Relaxed structures from a DFT study of these cases:
- the reaction ZrH* + F* + H2(g) → ZrH2* + HF(g) at a top Zr atom (originally bonded to already come out onto the surface, 6.4 Å from its site, and has 6 F) on fluorinated monoclinic ZrO2(-111), with 18.0 F per nm²
- the reaction ZrH2* + 2 F* → Zr vacancy + ZrH2F2(g) at a top Zr atom (originally bonded to already come out onto the surface, 6.4 Å from its site, and has 6 F) on fluorinated monoclinic ZrO2(-111), with 18.0 F per nm²
- the reaction Zr* + 4 F* → Zr vacancy + ZrF4(g) at a top Zr atom (originally bonded to already come out onto the surface, 6.4 Å from its site, and has 6 F) on fluorinated monoclinic ZrO2(-111), with 18.0 F per nm²
- the reaction Zr* + 4 F* + 2 H2(g) → Zr vacancy + ZrH2F2(g) + 2 HF(g) at a top Zr atom (originally bonded to already come out onto the surface, 6.4 Å from its site, and has 6 F) on fluorinated monoclinic ZrO2(-111), with 18.0 F per nm²
- the reaction ZrH* + F* + SiH4(g) → ZrH2* + SiH3F(g) at a top Zr atom (originally bonded to already come out onto the surface, 6.4 Å from its site, and has 6 F) on fluorinated monoclinic ZrO2(-111), with 18.0 F per nm²
- the reaction Zr* + 4 F* + 2 SiH4(g) → Zr vacancy + ZrH2F2(g) + 2 SiH3F(g) at a top Zr atom (originally bonded to already come out onto the surface, 6.4 Å from its site, and has 6 F) on fluorinated monoclinic ZrO2(-111), with 18.0 F per nm²
- a top Zr atom (originally bonded to already come out onto the surface, 6.4 Å from its site, and has 6 F) carrying 1 H (the surface has 1 F fewer) on fluorinated monoclinic ZrO2(-111), with 18.0 F per nm²
- a top Zr atom (originally bonded to already come out onto the surface, 6.4 Å from its site, and has 6 F) carrying 2 H (the surface has 2 F fewer) on fluorinated monoclinic ZrO2(-111), with 18.0 F per nm²

They can include metastable forms and reference structures, such as a clean host or a free molecule. Learned potentials proposed many of the starting structures, and made any amorphous part.

A slab (F46H2O48Zr36), relaxed in r2SCAN+rVV10 with the first 48 atoms held:
132
Lattice="11.9703 0 0 -4.9808 11.1149 0 0 0 30" pbc="T T F"
F 9.416 1.998 6.005
F 3.769 5.708 6.004
F -1.879 9.416 6
F 6.556 1.361 6.582
F 0.907 5.067 6.582
F 7.224 8.771 6.582
F 2.499 2.951 6.812
F 8.819 6.657 6.812
F 3.168 10.36 6.813
F -0.054 2.424 6.918
F 6.268 6.127 6.92
F 0.618 9.832 6.919
F 1.662 0.015 7.116
F 7.983 3.722 7.116
F 2.332 7.427 7.116
F 10.669 0.321 7.457
F 5.018 4.027 7.457
F -0.633 7.733 7.457
Zr 9.733 2.516 7.792
Zr 4.082 6.221 7.793
Zr -1.568 9.925 7.79
O 4.276 0.652 7.855
O -1.375 4.358 7.854
O 4.945 8.062 7.856
Zr 6.382 0.217 8.083
Zr 0.73 3.923 8.081
Zr 7.05 7.628 8.082
Zr 3.832 2.529 8.253
Zr -1.818 6.235 8.253
Zr 4.502 9.94 8.254
F 8.421 0.907 8.529
F 2.77 4.612 8.528
F -2.88 8.319 8.529
Zr 0.496 0.382 8.725
Zr 6.815 4.087 8.724
Zr 1.165 7.793 8.724
F 1.828 2.098 8.913
F 8.149 5.802 8.914
F 2.499 9.507 8.915
O 5.924 2.207 8.965
O 0.273 5.912 8.964
O 6.593 9.617 8.966
O -0.662 2.122 9.224
O 5.658 5.827 9.225
O 0.008 9.533 9.225
O 8.57 3.279 9.473
O 2.92 6.984 9.473
O -2.73 10.69 9.473
O 3.849 2.963 10.196
O -1.803 6.677 10.208
O 4.526 10.37 10.201
O 6.657 0.227 10.503
O 1.01 3.959 10.524
O 7.333 7.658 10.541
O 0.226 0.284 10.847
O 6.54 3.996 10.837
O 0.9 7.7 10.842
Zr 5.565 2.009 11.112
Zr 6.237 9.431 11.138
Zr -0.116 5.741 11.153
O 4.258 0.455 11.309
Zr -0.279 2.371 11.346
O -1.405 4.168 11.293
O 4.916 7.875 11.317
Zr 0.38 9.766 11.329
Zr 6.042 6.072 11.351
Zr 8.603 3.534 11.527
Zr 2.963 7.246 11.533
O -1.588 9.151 11.547
O 9.731 1.73 11.575
O 4.062 5.439 11.576
Zr -2.694 10.957 11.554
Zr 8.426 0.171 11.747
Zr 2.766 3.866 11.737
Zr -2.855 7.58 11.791
O 1.772 1.915 12.039
O 8.11 5.606 12.035
O 2.452 9.315 12.046
O 7.318 1.94 12.341
O 1.655 5.677 12.405
O -3.971 9.369 12.414
O 4.479 2.907 12.666
O -1.142 6.657 12.718
O 5.14 10.342 12.687
O -0.214 2.718 13.402
O 6.074 6.357 13.402
O 0.388 9.949 13.408
O 2.686 0.138 13.641
O 8.971 3.736 13.611
O 3.269 7.45 13.677
O 2.437 3.685 13.905
F 6.502 3.806 13.89
O 3.065 11.105 13.913
F 0.144 0.153 13.958
O -3.272 7.366 13.962
Zr 7.836 5.483 14.139
Zr 2.152 9.23 14.146
Zr 1.498 1.831 14.182
F 5.57 1.261 14.374
F 0.82 7.468 14.426
F 6.204 8.706 14.362
Zr 4.533 3.33 14.601
F -0.086 5.121 14.551
Zr 5.129 10.802 14.63
Zr 2.079 5.674 14.674
Zr 7.644 2.027 14.756
Zr -1.288 7.055 14.759
Zr -3.742 9.421 14.808
O 9.727 1.594 14.979
O 4.139 5.218 14.963
O -1.672 9.018 14.998
Zr -1.433 3.466 15.089
Zr 4.934 7.098 15.136
Zr -0.764 10.809 15.104
H -2.396 5.443 15.226
F 3.959 9.266 15.413
F 3.323 1.899 15.457
F 0.346 2.296 15.778
H 8.449 3.532 15.805
F 6.684 5.875 15.76
F 1.07 9.763 15.772
F -3.028 11.007 15.904
F 5.955 2.987 16.014
F 2.87 7.073 16.02
F 6.463 10.38 16.067
F 7.547 0.949 16.32
F 1.74 4.706 16.274
F 8.082 8.279 16.313
F -0.669 6.787 16.539
F 4.413 0.123 16.931
F -1.29 3.928 16.913
F 5.326 7.652 16.891

A slab (F46H2O48Zr36), relaxed in r2SCAN+rVV10 with the first 48 atoms held:
132
Lattice="11.9703 0 0 -4.9808 11.1149 0 0 0 30" pbc="T T F"
F 9.416 1.998 6.005
F 3.769 5.708 6.004
F -1.879 9.416 6
F 6.556 1.361 6.582
F 0.907 5.067 6.582
F 7.224 8.771 6.582
F 2.499 2.951 6.812
F 8.819 6.657 6.812
F 3.168 10.36 6.813
F -0.054 2.424 6.918
F 6.268 6.127 6.92
F 0.618 9.832 6.919
F 1.662 0.015 7.116
F 7.983 3.722 7.116
F 2.332 7.427 7.116
F 10.669 0.321 7.457
F 5.018 4.027 7.457
F -0.633 7.733 7.457
Zr 9.733 2.516 7.792
Zr 4.082 6.221 7.793
Zr -1.568 9.925 7.79
O 4.276 0.652 7.855
O -1.375 4.358 7.854
O 4.945 8.062 7.856
Zr 6.382 0.217 8.083
Zr 0.73 3.923 8.081
Zr 7.05 7.628 8.082
Zr 3.832 2.529 8.253
Zr -1.818 6.235 8.253
Zr 4.502 9.94 8.254
F 8.421 0.907 8.529
F 2.77 4.612 8.528
F -2.88 8.319 8.529
Zr 0.496 0.382 8.725
Zr 6.815 4.087 8.724
Zr 1.165 7.793 8.724
F 1.828 2.098 8.913
F 8.149 5.802 8.914
F 2.499 9.507 8.915
O 5.924 2.207 8.965
O 0.273 5.912 8.964
O 6.593 9.617 8.966
O -0.662 2.122 9.224
O 5.658 5.827 9.225
O 0.008 9.533 9.225
O 8.57 3.279 9.473
O 2.92 6.984 9.473
O -2.73 10.69 9.473
O 3.85 2.963 10.2
O -1.81 6.654 10.204
O 4.521 10.379 10.203
O 6.651 0.226 10.506
O 1.005 3.94 10.516
O 7.341 7.627 10.558
O 0.226 0.293 10.843
O 6.55 4.009 10.823
O 0.901 7.703 10.839
Zr 5.556 2.009 11.12
Zr -0.091 5.727 11.128
Zr 6.227 9.43 11.143
O 4.256 0.457 11.324
O -1.402 4.161 11.326
O 4.932 7.869 11.308
Zr 0.386 9.763 11.342
Zr -0.274 2.366 11.356
Zr 6.054 6.06 11.388
Zr 8.597 3.524 11.459
Zr 2.966 7.246 11.544
Zr -2.697 10.948 11.548
O 9.734 1.737 11.567
O 4.086 5.442 11.583
O -1.586 9.14 11.56
Zr 8.417 0.183 11.755
Zr 2.771 3.886 11.756
Zr -2.869 7.576 11.785
O 1.781 1.911 12.049
O 2.457 9.327 12.048
O 8.144 5.542 12.128
O 7.333 1.97 12.303
O 1.678 5.661 12.358
O -3.981 9.381 12.381
O 4.509 2.947 12.681
O -1.138 6.643 12.673
O 5.14 10.364 12.693
O -0.22 2.698 13.433
O 6.105 6.353 13.437
O 0.415 9.992 13.414
F 9.035 3.631 13.58
O 3.377 7.507 13.642
O 2.685 0.069 13.652
O 8.04 0.017 13.946
O 2.434 3.698 13.907
O -3.254 7.417 13.921
F 0.176 0.156 13.973
F 6.584 3.791 13.977
F 0.891 7.49 13.99
Zr 1.54 1.829 14.177
Zr 2.201 9.204 14.158
Zr 7.908 5.52 14.259
F 5.59 1.255 14.361
H 0.072 4.997 14.385
F 6.23 8.739 14.369
Zr 4.534 3.387 14.612
Zr -1.133 7.006 14.644
Zr 5.163 10.84 14.637
Zr 1.943 5.668 14.839
Zr -3.699 9.397 14.802
Zr 7.572 1.905 14.946
O 9.704 1.625 15.035
O 4.088 5.249 15.041
Zr 4.926 7.11 15.086
O -1.623 8.938 15.097
Zr -0.747 10.752 15.084
Zr -1.274 3.467 15.169
O -2.172 5.413 15.157
F 3.339 1.903 15.419
F 3.987 9.318 15.422
H 0.393 2.348 15.664
F 8.327 3.59 15.838
F 6.69 5.908 15.798
F 1.047 9.609 15.768
F 2.754 7.21 15.95
F -2.978 10.978 15.927
F 5.866 2.894 16.078
F 0.263 6.581 16.076
F 6.465 10.427 16.088
F 1.8 4.487 16.323
F 8.04 8.283 16.315
F 7.488 0.795 16.457
F 4.547 0.191 16.866
F 5.234 7.629 16.876
F -1.059 3.59 17.036

A slab (F46H2O48Zr36), relaxed in r2SCAN+rVV10 with the first 48 atoms held:
132
Lattice="11.9703 0 0 -4.9808 11.1149 0 0 0 30" pbc="T T F"
F 9.416 1.998 6.005
F 3.769 5.708 6.004
F -1.879 9.416 6
F 6.556 1.361 6.582
F 0.907 5.067 6.582
F 7.224 8.771 6.582
F 2.499 2.951 6.812
F 8.819 6.657 6.812
F 3.168 10.36 6.813
F -0.054 2.424 6.918
F 6.268 6.127 6.92
F 0.618 9.832 6.919
F 1.662 0.015 7.116
F 7.983 3.722 7.116
F 2.332 7.427 7.116
F 10.669 0.321 7.457
F 5.018 4.027 7.457
F -0.633 7.733 7.457
Zr 9.733 2.516 7.792
Zr 4.082 6.221 7.793
Zr -1.568 9.925 7.79
O 4.276 0.652 7.855
O -1.375 4.358 7.854
O 4.945 8.062 7.856
Zr 6.382 0.217 8.083
Zr 0.73 3.923 8.081
Zr 7.05 7.628 8.082
Zr 3.832 2.529 8.253
Zr -1.818 6.235 8.253
Zr 4.502 9.94 8.254
F 8.421 0.907 8.529
F 2.77 4.612 8.528
F -2.88 8.319 8.529
Zr 0.496 0.382 8.725
Zr 6.815 4.087 8.724
Zr 1.165 7.793 8.724
F 1.828 2.098 8.913
F 8.149 5.802 8.914
F 2.499 9.507 8.915
O 5.924 2.207 8.965
O 0.273 5.912 8.964
O 6.593 9.617 8.966
O -0.662 2.122 9.224
O 5.658 5.827 9.225
O 0.008 9.533 9.225
O 8.57 3.279 9.473
O 2.92 6.984 9.473
O -2.73 10.69 9.473
O 3.852 2.965 10.2
O -1.798 6.672 10.201
O 4.523 10.376 10.199
O 6.657 0.238 10.512
O 1.005 3.947 10.516
O 7.327 7.656 10.511
O 0.227 0.289 10.842
O 6.543 3.994 10.838
O 0.892 7.696 10.841
Zr 5.558 2.018 11.125
Zr -0.096 5.723 11.131
Zr 6.23 9.43 11.125
O 4.255 0.46 11.313
Zr -0.278 2.36 11.339
O -1.403 4.167 11.323
Zr 6.032 6.071 11.329
O 4.918 7.872 11.304
Zr 0.388 9.771 11.337
Zr 8.603 3.536 11.54
Zr 2.955 7.242 11.544
Zr -2.692 10.955 11.55
O 9.721 1.736 11.567
O 4.069 5.439 11.565
O -1.577 9.147 11.565
Zr 8.422 0.174 11.752
Zr 2.769 3.878 11.755
Zr -2.876 7.593 11.75
O 1.798 1.906 12.035
O 8.095 5.623 12.022
O 2.448 9.312 12.034
O 7.32 1.952 12.359
O 1.665 5.66 12.375
O -3.979 9.37 12.373
O 4.48 2.929 12.69
O -1.176 6.635 12.695
O 5.151 10.334 12.682
O -0.223 2.619 13.385
O 6.053 6.341 13.399
O 0.413 10.027 13.407
O 2.664 0.085 13.669
O 8.929 3.792 13.662
O 3.326 7.481 13.663
O 2.412 3.697 13.911
F 6.494 3.824 13.942
O -3.249 7.403 13.911
O 3.07 11.088 13.903
F 0.179 0.104 13.984
F 0.84 7.501 14.001
Zr 7.813 5.549 14.12
Zr 2.174 9.226 14.146
Zr 1.503 1.832 14.159
F 5.559 1.284 14.386
F -0.103 4.985 14.389
F 6.229 8.685 14.37
Zr 4.518 3.356 14.632
Zr -1.169 7.061 14.648
Zr 5.16 10.759 14.625
Zr 7.637 1.996 14.779
Zr 1.952 5.672 14.794
Zr -3.7 9.397 14.807
O 9.731 1.541 14.912
O 4.063 5.236 15.025
O -1.594 8.951 15.023
Zr -1.457 3.39 15.08
Zr 4.899 7.088 15.108
Zr -0.741 10.799 15.105
F 3.312 1.887 15.444
F -2.368 5.535 15.441
F 3.965 9.267 15.433
F 0.34 2.255 15.77
F 6.672 5.882 15.755
F 1.028 9.614 15.765
H 8.582 3.299 15.931
F 5.945 2.986 16.043
F 2.743 7.149 15.982
F -2.906 10.881 15.984
F 0.146 6.655 16.101
F 6.504 10.354 16.072
F 7.521 0.867 16.304
F 1.772 4.543 16.306
F 8.109 8.237 16.299
F 4.566 0.205 16.89
H -1.309 3.741 16.873
F 5.234 7.595 16.894

A slab (F46H2O48Zr36), relaxed in r2SCAN+rVV10 with the first 48 atoms held:
132
Lattice="11.9703 0 0 -4.9808 11.1149 0 0 0 30" pbc="T T F"
F 9.416 1.998 6.005
F 3.769 5.708 6.004
F -1.879 9.416 6
F 6.556 1.361 6.582
F 0.907 5.067 6.582
F 7.224 8.771 6.582
F 2.499 2.951 6.812
F 8.819 6.657 6.812
F 3.168 10.36 6.813
F -0.054 2.424 6.918
F 6.268 6.127 6.92
F 0.618 9.832 6.919
F 1.662 0.015 7.116
F 7.983 3.722 7.116
F 2.332 7.427 7.116
F 10.669 0.321 7.457
F 5.018 4.027 7.457
F -0.633 7.733 7.457
Zr 9.733 2.516 7.792
Zr 4.082 6.221 7.793
Zr -1.568 9.925 7.79
O 4.276 0.652 7.855
O -1.375 4.358 7.854
O 4.945 8.062 7.856
Zr 6.382 0.217 8.083
Zr 0.73 3.923 8.081
Zr 7.05 7.628 8.082
Zr 3.832 2.529 8.253
Zr -1.818 6.235 8.253
Zr 4.502 9.94 8.254
F 8.421 0.907 8.529
F 2.77 4.612 8.528
F -2.88 8.319 8.529
Zr 0.496 0.382 8.725
Zr 6.815 4.087 8.724
Zr 1.165 7.793 8.724
F 1.828 2.098 8.913
F 8.149 5.802 8.914
F 2.499 9.507 8.915
O 5.924 2.207 8.965
O 0.273 5.912 8.964
O 6.593 9.617 8.966
O -0.662 2.122 9.224
O 5.658 5.827 9.225
O 0.008 9.533 9.225
O 8.57 3.279 9.473
O 2.92 6.984 9.473
O -2.73 10.69 9.473
O 3.836 2.944 10.203
O -1.811 6.653 10.206
O 4.529 10.411 10.193
O 6.655 0.225 10.523
O 1.022 3.931 10.537
O 7.322 7.641 10.553
O 0.234 0.309 10.824
O 6.543 4.009 10.816
O 0.905 7.706 10.843
Zr 5.574 2.011 11.121
Zr -0.104 5.738 11.151
Zr 6.196 9.45 11.168
O 4.262 0.449 11.33
Zr -0.27 2.352 11.283
O -1.384 4.157 11.298
O 4.901 7.871 11.282
Zr 0.387 9.768 11.346
Zr 6.037 6.075 11.37
Zr 8.597 3.55 11.483
Zr 2.961 7.254 11.534
O -1.594 9.141 11.535
Zr -2.688 10.951 11.538
O 9.776 1.766 11.612
O 4.065 5.434 11.609
Zr 8.456 0.184 11.78
Zr 2.781 3.848 11.788
Zr -2.878 7.581 11.776
O 1.741 1.887 12.147
O 8.101 5.585 12.078
O 2.473 9.339 12.051
O 7.38 1.988 12.282
O 1.654 5.678 12.392
O -3.982 9.399 12.359
O 4.489 2.888 12.654
O -1.13 6.672 12.693
O 5.134 10.337 12.689
F -0.226 2.726 13.409
O 6.064 6.475 13.418
O 0.399 9.887 13.429
F 9.195 3.859 13.574
O -2.242 11.106 13.65
O 3.232 7.45 13.664
O 2.457 3.702 13.94
O -3.258 7.455 13.928
O 8.065 0.079 13.951
O 6.611 3.795 14.008
Zr 2.2 9.25 14.146
O 0.176 0.202 14.185
Zr 7.706 5.493 14.19
Zr 1.566 1.668 14.274
F 5.649 1.202 14.352
F -0.11 5.015 14.368
F 6.244 8.85 14.528
Zr 4.672 3.42 14.58
Zr 2.127 5.678 14.641
F 0.806 7.443 14.581
Zr -1.306 7.045 14.685
Zr -3.651 9.515 14.664
Zr 5.212 10.999 14.72
Zr 7.594 2.032 14.885
O 9.724 1.857 14.987
O 4.169 5.288 15.02
H -2.426 5.536 15.057
Zr 4.921 7.232 15.22
O -1.588 8.98 15.168
Zr -0.693 10.785 15.171
F 3.45 1.862 15.342
F 3.994 9.299 15.331
Zr -1.378 3.682 15.489
F 0.407 2.565 15.76
F 8.405 3.829 15.846
F 6.719 6.134 15.827
F 1.158 9.822 15.796
F 2.026 0.015 15.908
F 2.886 7.151 16.011
F 5.87 2.846 16.132
F 1.528 4.945 16.297
H -1 6.008 16.263
F 8.001 8.651 16.325
F 7.603 0.977 16.454
F 5.875 10.722 16.484
F 4.472 0.134 16.989
F 5.219 7.694 17.012
F -1.401 3.607 17.343

A slab (F46H2O48Zr36), relaxed in r2SCAN+rVV10 with the first 48 atoms held:
132
Lattice="11.9703 0 0 -4.9808 11.1149 0 0 0 30" pbc="T T F"
F 9.416 1.998 6.005
F 3.769 5.708 6.004
F -1.879 9.416 6
F 6.556 1.361 6.582
F 0.907 5.067 6.582
F 7.224 8.771 6.582
F 2.499 2.951 6.812
F 8.819 6.657 6.812
F 3.168 10.36 6.813
F -0.054 2.424 6.918
F 6.268 6.127 6.92
F 0.618 9.832 6.919
F 1.662 0.015 7.116
F 7.983 3.722 7.116
F 2.332 7.427 7.116
F 10.669 0.321 7.457
F 5.018 4.027 7.457
F -0.633 7.733 7.457
Zr 9.733 2.516 7.792
Zr 4.082 6.221 7.793
Zr -1.568 9.925 7.79
O 4.276 0.652 7.855
O -1.375 4.358 7.854
O 4.945 8.062 7.856
Zr 6.382 0.217 8.083
Zr 0.73 3.923 8.081
Zr 7.05 7.628 8.082
Zr 3.832 2.529 8.253
Zr -1.818 6.235 8.253
Zr 4.502 9.94 8.254
F 8.421 0.907 8.529
F 2.77 4.612 8.528
F -2.88 8.319 8.529
Zr 0.496 0.382 8.725
Zr 6.815 4.087 8.724
Zr 1.165 7.793 8.724
F 1.828 2.098 8.913
F 8.149 5.802 8.914
F 2.499 9.507 8.915
O 5.924 2.207 8.965
O 0.273 5.912 8.964
O 6.593 9.617 8.966
O -0.662 2.122 9.224
O 5.658 5.827 9.225
O 0.008 9.533 9.225
O 8.57 3.279 9.473
O 2.92 6.984 9.473
O -2.73 10.69 9.473
O 3.836 2.946 10.204
O -1.81 6.664 10.206
O 4.533 10.413 10.19
O 6.658 0.23 10.526
O 1.023 3.936 10.534
O 7.328 7.642 10.555
O 0.234 0.307 10.825
O 6.544 4.008 10.814
O 0.902 7.703 10.844
Zr 5.571 2.016 11.123
Zr -0.109 5.746 11.157
Zr 6.205 9.442 11.159
O 4.257 0.457 11.316
Zr -0.27 2.356 11.278
O -1.387 4.156 11.265
O 4.903 7.868 11.273
Zr 0.388 9.771 11.344
Zr 6.036 6.077 11.365
Zr 8.598 3.553 11.475
Zr 2.96 7.248 11.537
O -1.591 9.148 11.55
Zr -2.689 10.96 11.542
O 9.78 1.768 11.631
O 4.064 5.434 11.607
Zr 8.453 0.178 11.776
Zr 2.774 3.852 11.792
Zr -2.864 7.573 11.791
O 2.473 9.329 12.041
O 1.72 1.903 12.149
O 8.093 5.587 12.072
O 7.386 1.993 12.292
O 1.645 5.669 12.404
O -3.975 9.392 12.37
O 4.497 2.906 12.659
O -1.141 6.65 12.708
O 5.13 10.313 12.677
F -0.223 2.81 13.422
O 6.071 6.47 13.422
O 0.415 9.937 13.412
F 9.266 3.946 13.543
O 2.738 0.04 13.641
O 3.26 7.449 13.658
O 8.061 0.053 13.934
O 2.455 3.706 13.943
O 6.636 3.8 14.014
O -3.251 7.432 13.957
O 0.163 0.22 14.148
Zr 2.197 9.241 14.139
Zr 7.712 5.5 14.189
F 5.631 1.232 14.341
Zr 1.556 1.687 14.291
F 0.816 7.468 14.448
F 6.243 8.85 14.526
Zr 4.672 3.431 14.587
F -0.133 5.091 14.556
Zr -3.651 9.537 14.648
Zr 2.116 5.681 14.668
Zr -1.294 7.083 14.744
Zr 5.208 10.959 14.69
O 9.692 1.817 14.902
Zr 7.588 2.025 14.853
O 4.17 5.297 15.019
O -1.6 9.037 15.069
Zr 4.918 7.227 15.211
Zr -0.686 10.819 15.152
H -2.441 5.477 15.27
F 3.987 9.291 15.338
F 3.449 1.885 15.361
Zr -1.445 3.599 15.387
H 8.465 3.721 15.684
F 0.356 2.514 15.781
F 6.718 6.113 15.831
F 1.143 9.816 15.782
F 1.999 0.044 15.893
F 2.848 7.17 15.997
F 5.887 2.872 16.131
F 1.664 4.855 16.319
F 8.018 8.668 16.31
F 7.606 0.993 16.44
F -0.77 6.666 16.537
F 5.888 10.736 16.458
F 4.457 0.127 16.981
F 5.203 7.684 17.007
F -1.528 3.799 17.235

A slab (F46H2O48Zr36), relaxed in r2SCAN+rVV10 with the first 48 atoms held:
132
Lattice="11.9703 0 0 -4.9808 11.1149 0 0 0 30" pbc="T T F"
F 9.416 1.998 6.005
F 3.769 5.708 6.004
F -1.879 9.416 6
F 6.556 1.361 6.582
F 0.907 5.067 6.582
F 7.224 8.771 6.582
F 2.499 2.951 6.812
F 8.819 6.657 6.812
F 3.168 10.36 6.813
F -0.054 2.424 6.918
F 6.268 6.127 6.92
F 0.618 9.832 6.919
F 1.662 0.015 7.116
F 7.983 3.722 7.116
F 2.332 7.427 7.116
F 10.669 0.321 7.457
F 5.018 4.027 7.457
F -0.633 7.733 7.457
Zr 9.733 2.516 7.792
Zr 4.082 6.221 7.793
Zr -1.568 9.925 7.79
O 4.276 0.652 7.855
O -1.375 4.358 7.854
O 4.945 8.062 7.856
Zr 6.382 0.217 8.083
Zr 0.73 3.923 8.081
Zr 7.05 7.628 8.082
Zr 3.832 2.529 8.253
Zr -1.818 6.235 8.253
Zr 4.502 9.94 8.254
F 8.421 0.907 8.529
F 2.77 4.612 8.528
F -2.88 8.319 8.529
Zr 0.496 0.382 8.725
Zr 6.815 4.087 8.724
Zr 1.165 7.793 8.724
F 1.828 2.098 8.913
F 8.149 5.802 8.914
F 2.499 9.507 8.915
O 5.924 2.207 8.965
O 0.273 5.912 8.964
O 6.593 9.617 8.966
O -0.662 2.122 9.224
O 5.658 5.827 9.225
O 0.008 9.533 9.225
O 8.57 3.279 9.473
O 2.92 6.984 9.473
O -2.73 10.69 9.473
O 3.828 2.947 10.203
O -1.814 6.64 10.214
O 4.529 10.402 10.195
O 6.642 0.21 10.506
O 1.011 3.93 10.536
O 7.331 7.636 10.567
O 0.235 0.309 10.829
O 6.542 4.015 10.817
O 0.909 7.708 10.839
Zr 5.561 2.003 11.117
Zr -0.097 5.736 11.145
Zr 6.196 9.451 11.179
O 4.254 0.446 11.332
Zr -0.275 2.355 11.291
O 4.906 7.869 11.283
Zr 0.385 9.766 11.343
O -1.385 4.165 11.374
Zr 6.042 6.072 11.374
Zr 8.584 3.536 11.474
Zr 2.965 7.254 11.534
O -1.602 9.145 11.522
Zr -2.693 10.951 11.545
O 9.772 1.754 11.584
O 4.071 5.434 11.613
Zr 8.451 0.181 11.772
Zr 2.785 3.848 11.796
Zr -2.877 7.582 11.79
O 8.133 5.567 12.1
O 2.478 9.34 12.051
O 1.729 1.895 12.162
O 7.352 1.967 12.243
O 1.662 5.679 12.384
O -3.978 9.393 12.374
O 4.481 2.883 12.659
O -1.077 6.748 12.69
O 5.138 10.343 12.696
F -0.236 2.737 13.432
O 6.081 6.477 13.411
O 0.412 9.897 13.427
F 9.003 3.571 13.565
O 3.232 7.452 13.668
O -2.236 11.111 13.657
O 8.076 0.104 13.951
O 2.468 3.71 13.956
O 6.577 3.799 14.013
O -3.237 7.445 13.962
Zr 2.213 9.265 14.145
O 0.186 0.21 14.195
Zr 7.7 5.463 14.191
Zr 1.568 1.672 14.29
F 5.656 1.214 14.376
F -0.003 5.074 14.414
H -2.29 5.36 14.426
F 6.265 8.843 14.527
Zr 4.66 3.409 14.597
F 0.811 7.462 14.629
Zr 2.158 5.695 14.656
Zr -1.288 6.997 14.663
Zr -3.636 9.507 14.683
Zr 5.227 11.009 14.737
Zr 7.618 2.06 14.874
O 4.196 5.294 15.03
O 9.745 1.844 15.083
O -1.563 8.954 15.142
Zr 4.943 7.241 15.229
Zr -0.684 10.773 15.169
F 4.008 9.309 15.324
F 3.446 1.854 15.368
Zr -1.366 3.693 15.452
F 0.437 2.611 15.777
F 8.458 3.962 15.838
F 6.747 6.165 15.824
F 1.182 9.839 15.796
F -2.942 11.108 15.921
F 2.921 7.174 16.019
F 5.891 2.878 16.142
F 1.576 5.006 16.339
F -1.317 5.814 16.341
F 8.025 8.643 16.344
F 7.604 1.021 16.453
F 5.915 10.669 16.48
F 4.47 0.102 16.993
F 5.242 7.706 17.02
H -1.436 3.402 17.223
